Relaxed surfaces of SiFe3 (Fm-3m)

Miller indices refer to the conventional cell with roughly a = 5.6 Å. A slab's termination, or an adsorbate's site, needn't be the most stable one. Unless it was free, the lattice is the bulk crystal's, which may come from another functional.

A (110) slab with CO2H added as an adsorbate (CFe30HO2Si10, net moment 58.8 μB), relaxed in RPBE with the first 24 atoms held:
44
Lattice="3.9932 5.6473 0 -3.9932 5.6473 0 0 0 22.1265" pbc="T T F"
Si 0 0 5.804
Fe 0 2.824 5.782
Fe -1.997 4.283 5.815
Fe 1.997 4.283 5.815
Si 0 5.647 5.804
Fe -1.997 7.011 5.815
Fe 1.997 7.011 5.815
Fe 0 8.471 5.782
Fe 0 1.425 7.79
Si -1.997 2.824 7.817
Si 1.997 2.824 7.817
Fe 0 4.222 7.79
Fe -1.997 5.647 7.827
Fe 1.997 5.647 7.827
Fe 0 7.072 7.79
Fe 0 9.87 7.79
Si 0 0 9.813
Fe 0 2.824 9.813
Fe -1.997 4.238 9.813
Fe 1.997 4.238 9.813
Si 0 5.647 9.813
Fe -1.997 7.057 9.813
Fe 1.997 7.057 9.813
Fe 0 8.471 9.813
Fe 0.004 1.432 11.849
Si -1.986 2.822 11.8
Fe 0.007 4.202 11.834
Fe 1.997 5.646 11.776
Fe -1.987 5.667 11.814
Fe 0.004 7.073 11.841
Fe 0.008 9.859 11.801
Si -1.994 8.468 11.859
Fe -1.965 4.247 13.783
Fe 2.024 4.283 13.812
Si 0.053 5.605 13.788
Fe 2.019 7.012 13.801
Fe 0.033 8.462 13.835
Si -0.009 11.216 13.755
Fe 0.012 2.794 13.919
Fe -1.982 6.907 13.937
C 1.916 3.43 15.513
O 1.33 2.261 15.62
H 2.659 4.807 16.557
O 2.263 3.929 16.72

A (110) slab with CO2H added as an adsorbate (CFe30HO2Si10, net moment 59.6 μB), relaxed in RPBE with the first 24 atoms held:
44
Lattice="3.9932 5.6473 0 -3.9932 5.6473 0 0 0 22.1265" pbc="T T F"
Si 0 0 5.804
Fe 0 2.824 5.782
Fe -1.997 4.283 5.815
Fe 1.997 4.283 5.815
Si 0 5.647 5.804
Fe -1.997 7.011 5.815
Fe 1.997 7.011 5.815
Fe 0 8.471 5.782
Fe 0 1.425 7.79
Si -1.997 2.824 7.817
Si 1.997 2.824 7.817
Fe 0 4.222 7.79
Fe -1.997 5.647 7.827
Fe 1.997 5.647 7.827
Fe 0 7.072 7.79
Fe 0 9.87 7.79
Si 0 0 9.813
Fe 0 2.824 9.813
Fe -1.997 4.238 9.813
Fe 1.997 4.238 9.813
Si 0 5.647 9.813
Fe -1.997 7.057 9.813
Fe 1.997 7.057 9.813
Fe 0 8.471 9.813
Fe -0.002 1.434 11.814
Si 1.997 2.846 11.833
Fe 0.003 4.214 11.814
Fe -1.997 5.647 11.779
Fe 0.002 7.081 11.814
Si 1.997 8.449 11.831
Fe -0.003 9.861 11.814
Fe 1.997 5.647 11.887
Si -3.972 5.648 13.707
Si -0.022 5.648 13.706
Fe 0.001 2.823 13.789
Fe -1.997 4.282 13.793
Fe -1.997 7.011 13.793
Fe -0.001 8.471 13.789
Fe 1.996 4.275 14.039
Fe 1.996 7.026 14.033
O 1.997 4.511 16.041
O 1.997 6.796 16.037
C 1.997 5.655 16.6
H 1.997 5.656 17.706
